Relaxed structures: Fm-3m NaF(100) on F-43m AlP(110)

6 cells of NaF(100) on 3 of AlP(110), with [011] along [1-1-2]; the film is strained by +4.1% and −1.9% in the plane and −0.2% along its normal. The learned potential PET-MAD placed the film on the substrate, for up to three pairs of terminations. DFT then relaxed up to 6 Å on each side of the interface, with the rest of the substrate held and the rest of the film rigid, and the same atoms of each slab alone.

The interface (30 Al, 48 F, 48 Na and 30 P atoms), relaxed in r2SCAN+rVV10:
156
Lattice="3.8633 5.4636 0 -7.7267 5.4636 0 0 0 50.4" pbc="T T F"
P -0.005 1.223 7.001
P -3.868 6.686 7.001
P -0.005 6.686 7.001
Al -1.936 2.326 7.608
Al -5.799 7.79 7.608
Al -1.936 7.79 7.608
Al -0.001 0.003 9.023
Al -3.864 5.466 9.023
Al -0.001 5.466 9.023
P -5.797 4.099 9.118
P -1.934 4.099 9.118
P 1.93 4.099 9.118
P 0 1.342 11.016
P -3.863 6.806 11.016
P 0 6.806 11.016
Al -1.93 2.717 11.055
Al -5.794 8.181 11.055
Al -1.93 8.181 11.055
Al 0 0 12.963
P -5.795 4.098 12.963
P -1.932 4.098 12.963
P 1.932 4.098 12.963
Al -3.863 5.464 12.963
Al 0 5.464 12.963
P 0 1.366 14.894
Al -1.932 2.732 14.894
Al 1.932 2.732 14.894
P -3.863 6.83 14.894
P 0 6.83 14.894
Al -1.932 8.195 14.894
Al 0 0 16.826
P -5.795 4.098 16.826
P -1.932 4.098 16.826
P 1.932 4.098 16.826
Al -3.863 5.464 16.826
Al 0 5.464 16.826
P 0 1.366 18.758
Al -1.932 2.732 18.758
Al 1.932 2.732 18.758
P -3.863 6.83 18.758
P 0 6.83 18.758
Al -1.932 8.195 18.758
P -1.935 4.093 20.686
P 1.922 4.087 20.696
Al -3.865 5.463 20.696
Al -0.008 5.471 20.708
P -1.93 9.543 20.705
Al -3.866 10.909 20.657
P -0.025 1.395 22.578
P -3.865 6.829 22.64
Al -5.797 8.191 22.649
Al -1.966 2.772 22.656
P -0.001 6.82 22.673
Al -1.929 8.188 22.668
Al -3.88 10.54 24.044
Al -3.854 5.323 24.453
Al 0.001 5.31 24.495
P -1.932 3.982 24.635
P 1.929 3.965 24.647
P -1.94 9.476 24.644
F -3.87 6.044 26.08
F 0.061 6.119 26.126
Na -3.866 2.912 26.692
Na -4.478 7.947 27.008
Na -1.132 1.357 27.346
Na -1.961 5.785 27.274
Na 0.646 3.843 27.357
Na -6.502 4.839 27.418
F 1.079 1.64 27.5
F 2.852 4.616 27.618
F -2.098 8.039 27.583
F -1.701 3.513 27.657
F -1.298 1.262 29.746
Na 1.007 1.724 29.722
F 0.64 4.044 29.712
F -6.367 4.913 29.731
F -1.905 5.807 29.69
F -4.469 7.602 29.738
Na -2.224 8.088 29.746
F -3.854 3.086 29.819
Na -1.621 3.526 29.798
Na 2.922 4.439 29.775
Na -4.147 5.348 29.838
Na 0.334 6.307 29.846
Na -1.261 1.264 32.038
F 0.986 1.719 32.027
Na 0.663 3.988 32.032
F 2.917 4.449 32.043
Na -6.419 4.903 32.031
Na -1.913 5.818 32.042
Na -4.487 7.639 32.034
F -2.238 8.086 32.047
Na -3.85 3.084 32.067
F -1.589 3.545 32.06
F -4.159 5.364 32.066
F 0.338 6.265 32.066
F -1.269 1.262 34.326
Na 0.985 1.717 34.326
F -3.844 3.083 34.326
Na -1.591 3.538 34.326
F 0.663 3.994 34.326
Na 2.917 4.449 34.326
F -6.42 4.904 34.326
Na -4.166 5.36 34.326
F -1.913 5.815 34.326
Na 0.341 6.27 34.326
F -4.488 7.636 34.326
Na -2.235 8.091 34.326
Na -1.269 1.262 36.595
F 0.985 1.717 36.595
Na -3.844 3.083 36.595
F -1.591 3.538 36.595
Na 0.663 3.994 36.595
F 2.917 4.449 36.595
Na -6.42 4.904 36.595
F -4.166 5.36 36.595
Na -1.913 5.815 36.595
F 0.341 6.27 36.595
Na -4.488 7.636 36.595
F -2.235 8.091 36.595
F -1.269 1.262 38.864
Na 0.985 1.717 38.864
F -3.844 3.083 38.864
Na -1.591 3.538 38.864
F 0.663 3.994 38.864
Na 2.917 4.449 38.864
F -6.42 4.904 38.864
Na -4.166 5.36 38.864
F -1.913 5.815 38.864
Na 0.341 6.27 38.864
F -4.488 7.636 38.864
Na -2.235 8.091 38.864
Na -1.264 1.265 41.148
F 0.991 1.721 41.143
Na -3.839 3.087 41.148
F -1.585 3.542 41.143
Na 0.668 3.997 41.148
F 2.922 4.453 41.143
Na -6.415 4.908 41.148
F -4.16 5.363 41.143
Na -1.907 5.818 41.148
F 0.347 6.274 41.143
Na -4.483 7.64 41.148
F -2.229 8.095 41.143
F -1.269 1.263 43.447
Na 0.984 1.717 43.415
F -3.844 3.084 43.447
Na -1.592 3.538 43.415
F 0.663 3.994 43.447
Na 2.915 4.449 43.415
F -6.42 4.905 43.447
Na -4.167 5.359 43.415
F -1.913 5.816 43.447
Na 0.34 6.27 43.415
F -4.488 7.637 43.447
Na -2.236 8.091 43.415

The strained slab of Fm-3m NaF(100) alone (48 F and 48 Na atoms), relaxed in r2SCAN+rVV10:
96
Lattice="3.8633 5.4636 0 -7.7267 5.4636 0 0 0 30.24" pbc="T T F"
F 0.973 1.705 7.129
F -1.601 3.527 7.128
F 2.908 4.436 7.13
F -4.173 5.349 7.127
F 0.332 6.254 7.13
F -2.242 8.081 7.126
Na -1.28 1.25 7.16
Na -3.854 3.071 7.16
Na 0.652 3.979 7.163
Na -6.431 4.894 7.161
Na -1.922 5.803 7.162
Na -4.497 7.625 7.158
F -1.278 1.251 9.434
Na 0.975 1.706 9.43
F -3.853 3.073 9.433
Na -1.6 3.526 9.428
F 0.653 3.982 9.435
Na 2.907 4.436 9.43
F -6.43 4.893 9.434
Na -4.176 5.347 9.428
F -1.921 5.805 9.434
Na 0.331 6.257 9.429
F -4.498 7.625 9.434
Na -2.243 8.079 9.428
Na -1.281 1.253 11.714
F 0.974 1.709 11.713
Na -3.854 3.075 11.714
F -1.601 3.53 11.715
Na 0.653 3.986 11.714
F 2.907 4.44 11.714
Na -6.431 4.896 11.713
F -4.176 5.353 11.714
Na -1.923 5.809 11.714
F 0.333 6.261 11.713
Na -4.502 7.629 11.715
F -2.241 8.083 11.713
F -1.278 1.254 13.993
Na 0.976 1.709 13.993
F -3.853 3.075 13.993
Na -1.6 3.531 13.993
F 0.654 3.986 13.993
Na 2.908 4.441 13.993
F -6.429 4.896 13.993
Na -4.175 5.352 13.993
F -1.922 5.807 13.993
Na 0.332 6.262 13.993
F -4.497 7.628 13.993
Na -2.244 8.084 13.993
Na -1.278 1.254 16.262
F 0.976 1.709 16.262
Na -3.853 3.075 16.262
F -1.6 3.531 16.262
Na 0.654 3.986 16.262
F 2.908 4.441 16.262
Na -6.429 4.896 16.262
F -4.175 5.352 16.262
Na -1.922 5.807 16.262
F 0.332 6.262 16.262
Na -4.497 7.628 16.262
F -2.244 8.084 16.262
F -1.278 1.254 18.53
Na 0.976 1.709 18.53
F -3.853 3.075 18.53
Na -1.6 3.531 18.53
F 0.654 3.986 18.53
Na 2.908 4.441 18.53
F -6.429 4.896 18.53
Na -4.175 5.352 18.53
F -1.922 5.807 18.53
Na 0.332 6.262 18.53
F -4.497 7.628 18.53
Na -2.244 8.084 18.53
Na -1.273 1.258 20.815
F 0.982 1.713 20.81
Na -3.848 3.079 20.815
F -1.594 3.534 20.81
Na 0.659 3.989 20.815
F 2.913 4.445 20.81
Na -6.424 4.9 20.815
F -4.17 5.355 20.81
Na -1.917 5.811 20.815
F 0.338 6.266 20.81
Na -4.492 7.632 20.815
F -2.238 8.087 20.81
F -1.278 1.255 23.114
Na 0.975 1.709 23.082
F -3.854 3.076 23.114
Na -1.601 3.53 23.082
F 0.654 3.987 23.114
Na 2.906 4.441 23.082
F -6.429 4.897 23.114
Na -4.176 5.351 23.082
F -1.922 5.808 23.114
Na 0.331 6.262 23.082
F -4.497 7.629 23.114
Na -2.245 8.083 23.082
